Relaxed structures from a DFT study of Cl on O's site in amorphous In-Ga-Zn oxide (In:Ga:Zn = 1:3:6)

They can include metastable forms and reference structures, such as a clean host or a free molecule. Learned potentials proposed many of the starting structures, and made any amorphous part.

A periodic cell (ClGa21In7O83Zn42, charge +1), relaxed in r2SCAN:
154
Lattice="12.4841 0 0 0 12.4841 0 0 0 12.4841" pbc="T T T"
O 6.878 3.018 0.012
Ga 3.597 7.506 0.048
Zn 1.1 5.182 0.136
O 0.429 10.855 0.305
Zn 11.352 3.744 0.489
Zn 6.213 4.752 0.549
O 9.662 2.801 0.784
Zn 2.242 11.453 0.763
O 2.444 6.214 1.044
O 11.226 0.512 1.137
O 1.604 0.805 1.124
O 8.118 0.269 1.234
Cl 6.766 9.987 1.233
In 10.649 6.982 1.337
O 9.037 5.635 1.375
O 0.151 8.153 1.403
O 4.79 1.276 1.481
Zn 6.647 1.759 1.476
O 0.638 3.793 1.496
O 4.578 7.481 1.62
Zn 3.877 3.032 1.661
Ga 9.666 1.246 1.778
O 5.213 4.503 2.182
Ga 0.236 0.346 2.272
O 10.11 8.772 2.311
Zn 1.157 6.818 2.435
Zn 3.821 5.821 2.462
Zn 8.845 4.246 2.642
Ga 5.667 8.522 2.558
O 2.788 11.165 2.583
Zn 4.148 12.434 2.749
Zn 7.666 11.634 2.847
O 7.59 2.605 2.934
Ga 1.173 3.252 3.148
O 11.819 6.476 3.146
O 7.253 7.879 3.083
In 12.053 9.23 3.086
O 12.147 11.359 3.335
O 3.007 3.236 3.393
O 5.943 12.025 3.428
O 9.732 0.81 3.591
O 0.336 1.669 3.557
O 10.508 3.718 3.575
Ga 8.819 8.8 3.579
Zn 6.234 3.853 3.773
O 2.615 6.573 3.825
O 4.864 9.166 4.025
O 8.694 10.589 4.005
Zn 1.745 11.112 4.133
Ga 11.507 5.078 4.238
O 1.413 9.133 4.294
Zn 11.106 2.071 4.374
O 7.808 4.857 4.359
Zn 10.431 11.442 4.388
Zn 8.236 1.732 4.52
Zn 7.275 6.625 4.533
Zn 3.154 8.413 4.474
O 0.737 4.409 4.608
O 3.877 0.727 4.761
Ga 3.676 2.571 5.009
O 8.906 7.619 4.999
O 11.312 8.965 5.047
Ga 5.494 12.405 5.137
Ga 1.847 5.788 5.338
O 5.404 3.121 5.353
O 7.097 0.634 5.781
Ga 10.532 7.492 5.78
O 10.734 5.593 5.876
In 5.783 9.18 5.899
O 1.382 11.623 5.867
Zn 8.877 4.731 5.997
O 8.681 2.789 6.142
Zn 0.556 8.895 6.052
O 11.355 1.711 6.213
O 6.395 7.142 6.197
O 3.272 5.212 6.327
O 0.663 6.877 6.259
O 5.019 11.09 6.337
O 10.295 11.403 6.345
O 2.424 2.442 6.364
O 3.878 8.235 6.388
Zn 2.525 0.416 6.597
Zn 6.71 2.471 6.675
Zn 12.192 11.92 6.786
Zn 0.505 2.396 6.923
Zn 4.669 6.418 6.867
O 7.557 9.681 6.928
In 8.22 11.692 6.922
Ga 9.935 2.07 7.334
Zn 12.127 5.772 7.475
O 10.08 7.916 7.529
In 8 7.544 7.598
Zn 10.371 9.81 7.607
O 12.347 9.903 7.61
Zn 2.702 3.976 7.671
O 8.442 5.436 7.804
O 0.728 4.101 7.889
O 3.863 0.542 7.994
O 0.624 0.699 8.012
Zn 3.25 8.923 7.99
O 9.103 0.684 8.164
Ga 4.949 11.557 8.152
O 6.713 2.71 8.535
O 6.724 11.866 8.544
O 10.504 3.207 8.64
O 5.304 5.979 8.646
Zn 5.685 4.191 8.829
O 1.78 8.088 8.827
Ga 9.525 4.712 9.079
O 4.273 10.117 9.065
O 3.756 3.459 9.217
Ga 0.513 9.384 9.229
O 11.206 5.673 9.253
O 9.454 10.447 9.279
O 7.252 8.247 9.416
Zn 7.443 10.155 9.355
Ga 3.7 1.608 9.489
Zn 6.915 1.094 9.604
Zn 10.018 12.372 9.614
Ga 0.904 0.105 9.706
In 12.375 3.891 9.791
O 1.473 10.834 9.848
Zn 2.154 6.899 10.238
In 5.758 7.14 10.345
O 11.7 0.009 10.502
O 5.138 1.059 10.47
O 2.17 1.196 10.483
O 11.911 8.716 10.572
O 1.466 5.142 10.66
Zn 3.066 10.104 10.67
O 9.014 4.396 10.826
Zn 11.273 6.801 10.824
O 8.498 1.107 10.938
Zn 9.914 9.327 10.884
Zn 3.33 4.385 10.963
O 3.896 6.281 11.105
O 6.971 11.097 11.139
O 12.283 2.834 11.486
O 4.93 8.721 11.545
O 2.286 8.508 11.636
Ga 8.533 2.861 11.734
O 6.683 6.018 11.782
O 9.733 7.609 11.763
Ga 5.445 10.425 11.856
Zn 8.555 6.062 11.998
O 9.828 11.016 11.99
Ga 8.299 12.038 11.988
Zn 4.266 1.038 12.131
O 3.884 11.37 12.084
Zn 1.442 2.161 12.238
Zn 0.516 9.015 12.242
Ga 11.497 11.821 12.204
O 3.289 3.003 12.314
O 11.685 5.686 12.428

A periodic cell (ClGa21In7O83Zn42, charge +1), relaxed in HSE06:
154
Lattice="12.4841 0 0 0 12.4841 0 0 0 12.4841" pbc="T T T"
O 6.886 3.019 0.007
Ga 3.599 7.512 0.042
Zn 1.1 5.181 0.139
O 0.431 10.857 0.287
Zn 11.354 3.748 0.487
Zn 6.213 4.742 0.546
O 9.671 2.782 0.77
Zn 2.238 11.448 0.782
O 2.445 6.219 1.038
O 11.217 0.493 1.147
O 1.585 0.797 1.118
O 8.117 0.274 1.228
Cl 6.714 10.022 1.238
In 10.678 6.971 1.333
O 9.076 5.627 1.381
O 0.172 8.163 1.416
O 4.798 1.276 1.481
Zn 6.655 1.77 1.474
O 0.638 3.792 1.5
O 4.546 7.518 1.628
Zn 3.877 3.025 1.661
Ga 9.664 1.242 1.773
O 5.202 4.504 2.179
Ga 0.228 0.34 2.272
O 10.137 8.759 2.275
Zn 3.826 5.84 2.445
Zn 1.183 6.837 2.449
Ga 5.659 8.535 2.555
O 2.791 11.185 2.596
Zn 8.847 4.268 2.676
Zn 7.656 11.638 2.835
Zn 4.16 12.442 2.767
O 7.586 2.618 2.94
O 7.249 7.867 3.019
Ga 1.172 3.244 3.143
O 11.838 6.475 3.135
In 12.052 9.221 3.088
O 12.151 11.345 3.329
O 3.001 3.205 3.395
O 5.948 12.029 3.449
O 0.327 1.667 3.543
Ga 8.813 8.792 3.498
O 9.729 0.82 3.586
O 10.511 3.739 3.592
Zn 6.228 3.856 3.778
O 2.639 6.568 3.837
O 8.712 10.571 3.936
O 4.893 9.144 4.051
Zn 1.732 11.085 4.137
Ga 11.524 5.092 4.235
O 1.421 9.111 4.291
Zn 11.108 2.08 4.367
O 7.786 4.879 4.366
Zn 10.417 11.439 4.378
Zn 8.24 1.74 4.521
Zn 7.27 6.658 4.518
Zn 3.171 8.405 4.498
O 0.748 4.415 4.592
O 3.893 0.723 4.786
O 8.907 7.633 4.921
Ga 3.676 2.564 5.012
O 11.325 8.938 5.037
Ga 5.506 12.402 5.154
Ga 1.872 5.769 5.336
O 5.4 3.112 5.352
O 7.111 0.625 5.787
Ga 10.486 7.502 5.759
O 10.733 5.616 5.86
In 5.795 9.19 5.92
O 1.402 11.607 5.876
Zn 8.874 4.736 5.994
Zn 0.55 8.835 6.046
O 8.674 2.796 6.147
O 11.343 1.751 6.206
O 6.411 7.16 6.201
O 3.291 5.208 6.336
O 0.698 6.842 6.272
O 10.289 11.394 6.335
O 2.421 2.434 6.36
O 3.903 8.248 6.415
O 5.033 11.092 6.356
Zn 2.549 0.41 6.576
Zn 6.713 2.466 6.676
Zn 12.212 11.862 6.795
Zn 0.502 2.368 6.942
Zn 4.679 6.429 6.888
O 7.561 9.701 6.934
In 8.226 11.704 6.942
Ga 9.936 2.08 7.333
Zn 12.118 5.741 7.451
O 10.028 7.917 7.497
In 7.974 7.532 7.626
Zn 10.354 9.802 7.602
O 12.332 9.863 7.604
Zn 2.69 3.967 7.663
O 8.449 5.44 7.807
O 0.721 4.082 7.9
O 3.859 0.539 8.003
O 0.589 0.677 8.013
Zn 3.271 8.949 8.009
O 9.127 0.683 8.156
Ga 4.958 11.57 8.165
O 6.69 2.708 8.532
O 10.499 3.215 8.642
O 6.728 11.877 8.554
O 5.33 5.987 8.66
Zn 5.66 4.184 8.844
O 1.8 8.105 8.832
Ga 9.521 4.71 9.083
O 4.279 10.146 9.092
O 3.744 3.455 9.217
O 11.2 5.673 9.246
Ga 0.511 9.373 9.222
O 9.457 10.444 9.283
O 7.229 8.25 9.414
Zn 7.451 10.158 9.358
Ga 3.688 1.606 9.49
Zn 6.896 1.106 9.617
Zn 10.015 12.37 9.623
Ga 0.887 0.107 9.704
In 12.37 3.914 9.793
O 1.449 10.837 9.828
Zn 2.168 6.91 10.242
In 5.767 7.131 10.366
O 11.695 0.023 10.516
O 5.119 1.065 10.476
O 2.156 1.194 10.469
O 11.92 8.71 10.571
O 1.461 5.157 10.655
Zn 3.035 10.131 10.67
O 9.003 4.393 10.823
Zn 11.268 6.801 10.819
O 8.485 1.105 10.942
Zn 9.926 9.332 10.9
Zn 3.308 4.383 10.959
O 3.901 6.278 11.11
O 6.968 11.086 11.149
O 12.29 2.86 11.476
O 4.943 8.706 11.55
O 2.295 8.516 11.634
Ga 8.54 2.859 11.735
O 6.688 6.032 11.806
O 9.738 7.606 11.761
Ga 5.43 10.416 11.832
Zn 8.562 6.063 12.02
O 9.824 11.028 11.986
Ga 8.291 12.038 11.988
Zn 4.25 1.037 12.138
O 3.876 11.361 12.079
Zn 1.433 2.153 12.231
Zn 0.523 9.014 12.246
Ga 11.496 11.821 12.208
O 3.277 3.002 12.315
O 11.693 5.694 12.424

A periodic cell (ClGa21In7O83Zn42, charge -1), relaxed in r2SCAN:
154
Lattice="12.4841 0 0 0 12.4841 0 0 0 12.4841" pbc="T T T"
Zn 1.269 5 0.043
Ga 3.6 7.504 0.044
O 6.937 3.13 0.107
Ga 5.576 10.137 0.128
O 0.433 10.74 0.427
Zn 11.364 3.831 0.563
Zn 6.193 4.929 0.584
O 1.54 0.75 0.829
O 9.723 2.73 0.841
Zn 2.282 11.391 0.788
O 2.498 6.199 0.99
O 8.099 0.266 1.313
O 11.315 0.425 1.28
O 9.13 5.566 1.329
In 10.695 6.982 1.305
O 4.746 1.371 1.444
O 4.954 7.186 1.367
O 0.151 8.032 1.405
Zn 6.632 1.86 1.516
Zn 3.831 3.136 1.566
O 0.527 4.133 1.735
Ga 9.742 1.158 1.831
Cl 2.881 9.257 1.773
Ga 5.729 8.721 2.131
O 5.22 4.472 2.188
O 10.231 8.845 2.201
Ga 0.491 0.258 2.33
Zn 1.078 6.538 2.318
Zn 3.896 5.923 2.426
Zn 8.855 4.227 2.657
O 7.329 8.017 2.713
Zn 7.446 11.584 2.783
O 2.247 11.933 2.842
Zn 3.944 0.273 2.868
O 7.56 2.608 3.021
In 12.156 9.163 3.109
Ga 1.179 3.3 3.205
O 11.767 6.505 3.216
Ga 8.838 8.883 3.334
O 3.017 3.192 3.408
O 5.732 11.983 3.374
O 0.379 1.688 3.515
O 12.135 11.304 3.453
O 9.756 0.811 3.654
O 10.467 3.713 3.667
Zn 6.233 3.908 3.797
O 2.582 6.519 3.769
O 5.002 8.9 3.845
O 8.646 10.64 3.841
Zn 7.249 6.785 4.229
O 7.787 4.976 4.3
Ga 11.483 5.084 4.278
Zn 3.191 8.397 4.284
Zn 11.165 2.042 4.351
Zn 1.559 11.107 4.392
Zn 10.395 11.402 4.398
O 1.455 9.16 4.477
Zn 8.284 1.72 4.559
O 0.71 4.403 4.693
O 8.898 7.693 4.74
O 3.95 0.852 4.887
Ga 3.684 2.719 5.093
O 11.349 8.953 5.073
Ga 5.519 12.4 5.133
Ga 1.86 5.799 5.325
O 5.426 3.226 5.418
Ga 10.402 7.545 5.702
In 5.796 9.15 5.728
O 7.116 0.59 5.806
O 10.658 5.65 5.882
Zn 8.784 4.785 5.973
O 6.448 7.1 6.041
O 11.338 1.709 6.208
O 8.657 2.818 6.167
Zn 0.523 8.815 6.179
O 1.422 11.66 6.15
O 3.296 5.156 6.283
O 0.69 6.831 6.294
O 3.916 8.192 6.261
O 5.027 11.064 6.293
O 2.424 2.452 6.436
O 10.248 11.363 6.377
Zn 2.676 0.462 6.584
Zn 6.711 2.459 6.682
Zn 4.724 6.393 6.744
O 7.503 9.664 6.821
Zn 12.141 11.904 6.91
Zn 0.49 2.342 6.989
In 8.207 11.634 7.048
Ga 9.927 2.065 7.337
Zn 12.065 5.753 7.437
O 9.93 7.931 7.452
In 7.865 7.554 7.601
Zn 2.648 4.027 7.713
Zn 10.335 9.778 7.702
O 12.291 9.911 7.714
O 8.371 5.429 7.824
Zn 3.231 8.889 7.835
O 0.685 4.091 7.882
O 3.99 0.54 8.029
Ga 4.986 11.477 8.125
O 0.377 0.746 8.171
O 9.111 0.689 8.229
O 6.716 2.709 8.544
O 5.416 6.061 8.545
O 10.488 3.23 8.62
O 1.748 8.112 8.695
O 6.724 11.805 8.692
Zn 5.79 4.276 8.787
O 4.267 10.029 8.942
Ga 9.494 4.72 9.076
O 3.838 3.501 9.166
O 11.156 5.709 9.225
Ga 0.603 9.438 9.303
O 7.246 8.293 9.442
O 9.403 10.476 9.352
Ga 3.805 1.653 9.493
Zn 6.966 1.12 9.634
Zn 7.375 10.177 9.694
Zn 10.069 12.386 9.696
Ga 0.94 0.082 9.759
In 12.326 3.935 9.795
O 1.614 10.852 9.93
Zn 2.152 6.924 10.134
In 5.741 7.188 10.341
O 2.223 1.265 10.377
O 1.47 5.169 10.51
O 5.213 1.223 10.565
O 11.939 8.746 10.593
O 11.752 12.449 10.616
Zn 3.329 10.022 10.699
O 9.091 4.338 10.843
Zn 3.373 4.456 10.841
Zn 11.34 6.821 10.821
Zn 9.975 9.349 10.947
O 8.48 1.073 11.021
O 3.917 6.312 11.006
O 12.296 2.934 11.536
O 2.275 8.418 11.459
O 4.895 8.776 11.517
O 6.944 10.924 11.535
O 6.746 5.918 11.606
O 9.752 7.592 11.749
Ga 8.565 2.854 11.817
Zn 8.596 6.027 11.963
Zn 1.482 2.125 12.054
O 9.864 11.024 12.056
Ga 8.305 11.997 12.09
Zn 4.512 0.633 12.174
O 4.002 11.259 12.224
Zn 0.623 8.938 12.29
Ga 11.564 11.78 12.327
O 2.931 3.44 12.406
O 11.783 5.701 12.379

A periodic cell (ClGa21In7O83Zn42, charge -1), relaxed in HSE06:
154
Lattice="12.4841 0 0 0 12.4841 0 0 0 12.4841" pbc="T T T"
Ga 3.61 7.51 0.049
O 6.938 3.122 0.095
Zn 1.258 5.014 0.073
Ga 5.574 10.135 0.121
O 0.429 10.754 0.41
Zn 11.368 3.802 0.545
Zn 6.199 4.908 0.581
O 1.522 0.751 0.825
O 9.72 2.709 0.823
Zn 2.271 11.396 0.792
O 2.495 6.211 1.002
O 8.094 0.26 1.305
O 11.305 0.422 1.286
O 9.15 5.566 1.341
In 10.722 6.964 1.308
O 4.753 1.362 1.446
O 4.942 7.205 1.382
O 0.154 8.069 1.412
Zn 6.639 1.861 1.513
Zn 3.832 3.121 1.564
O 0.529 4.038 1.692
Ga 9.731 1.152 1.828
Cl 2.9 9.266 1.779
O 5.213 4.468 2.185
Ga 5.716 8.729 2.152
O 10.231 8.811 2.194
Ga 0.486 0.264 2.328
Zn 1.132 6.647 2.349
Zn 3.903 5.923 2.421
Zn 8.858 4.246 2.684
O 7.311 8.015 2.72
Zn 7.414 11.535 2.733
O 2.24 11.938 2.834
Zn 3.949 0.26 2.873
O 7.559 2.617 3.019
In 12.13 9.183 3.103
Ga 1.179 3.285 3.193
O 11.805 6.49 3.187
Ga 8.831 8.868 3.309
O 3.012 3.17 3.405
O 12.12 11.301 3.443
O 5.733 11.979 3.379
O 0.378 1.68 3.523
O 9.755 0.826 3.65
O 10.475 3.729 3.678
Zn 6.229 3.902 3.8
O 2.613 6.533 3.788
O 8.65 10.628 3.782
O 5.012 8.928 3.871
O 7.77 4.984 4.309
Ga 11.506 5.092 4.266
Zn 7.244 6.795 4.252
Zn 3.201 8.412 4.311
Zn 11.168 2.051 4.351
Zn 1.542 11.1 4.377
Zn 10.367 11.416 4.385
O 1.448 9.155 4.457
Zn 8.281 1.723 4.555
O 0.73 4.413 4.666
O 8.898 7.697 4.723
O 3.958 0.835 4.891
Ga 3.681 2.692 5.081
O 11.351 8.926 5.058
Ga 5.528 12.39 5.132
Ga 1.877 5.794 5.324
O 5.414 3.208 5.409
Ga 10.385 7.544 5.696
In 5.802 9.162 5.749
O 7.12 0.583 5.802
O 10.67 5.66 5.862
Zn 8.794 4.782 5.971
O 6.451 7.125 6.065
O 1.433 11.65 6.137
O 11.332 1.738 6.209
O 8.65 2.817 6.168
Zn 0.516 8.787 6.157
O 3.301 5.172 6.3
O 0.706 6.813 6.298
O 3.93 8.214 6.285
O 5.04 11.071 6.306
O 2.423 2.444 6.423
O 10.241 11.356 6.368
Zn 2.683 0.452 6.58
Zn 6.708 2.451 6.678
Zn 4.722 6.416 6.778
O 7.51 9.686 6.82
Zn 12.157 11.867 6.908
Zn 0.489 2.323 7.008
In 8.211 11.646 7.05
Ga 9.926 2.073 7.335
Zn 12.066 5.729 7.423
O 9.911 7.935 7.436
In 7.864 7.558 7.612
Zn 2.647 4.015 7.696
Zn 10.33 9.776 7.695
O 12.29 9.885 7.706
O 8.39 5.445 7.82
O 0.686 4.078 7.893
Zn 3.246 8.919 7.857
O 3.983 0.541 8.037
Ga 4.995 11.494 8.131
O 0.38 0.718 8.163
O 9.131 0.683 8.215
O 6.69 2.704 8.536
O 10.484 3.242 8.612
O 5.411 6.055 8.571
O 1.77 8.119 8.704
O 6.731 11.814 8.691
Zn 5.749 4.258 8.805
O 4.275 10.059 8.958
Ga 9.495 4.723 9.076
O 3.814 3.494 9.174
O 11.157 5.707 9.224
Ga 0.606 9.428 9.294
O 7.219 8.293 9.428
O 9.407 10.466 9.357
Ga 3.786 1.649 9.498
Zn 6.942 1.128 9.642
Zn 7.379 10.176 9.69
Zn 10.065 12.376 9.694
Ga 0.932 0.076 9.759
In 12.33 3.959 9.796
O 1.601 10.847 9.92
Zn 2.167 6.937 10.15
O 2.211 1.254 10.378
In 5.751 7.178 10.358
O 1.457 5.19 10.527
O 5.191 1.224 10.568
O 11.953 8.738 10.589
O 11.749 12.455 10.614
Zn 3.327 10.031 10.705
O 9.072 4.338 10.835
Zn 3.343 4.464 10.846
Zn 11.34 6.817 10.824
O 8.466 1.074 11.017
O 3.924 6.313 11.021
Zn 9.995 9.353 10.963
O 12.285 2.929 11.499
O 2.289 8.427 11.474
O 4.907 8.767 11.522
O 6.952 10.917 11.541
O 6.754 5.942 11.635
Ga 8.566 2.852 11.811
O 9.764 7.591 11.752
Zn 8.606 6.031 11.983
O 9.867 11.041 12.049
Zn 1.47 2.138 12.058
Ga 8.305 12.001 12.083
Zn 4.496 0.63 12.176
O 4.001 11.256 12.229
Zn 0.63 8.955 12.286
Ga 11.566 11.799 12.325
O 2.935 3.435 12.404
O 11.783 5.698 12.387
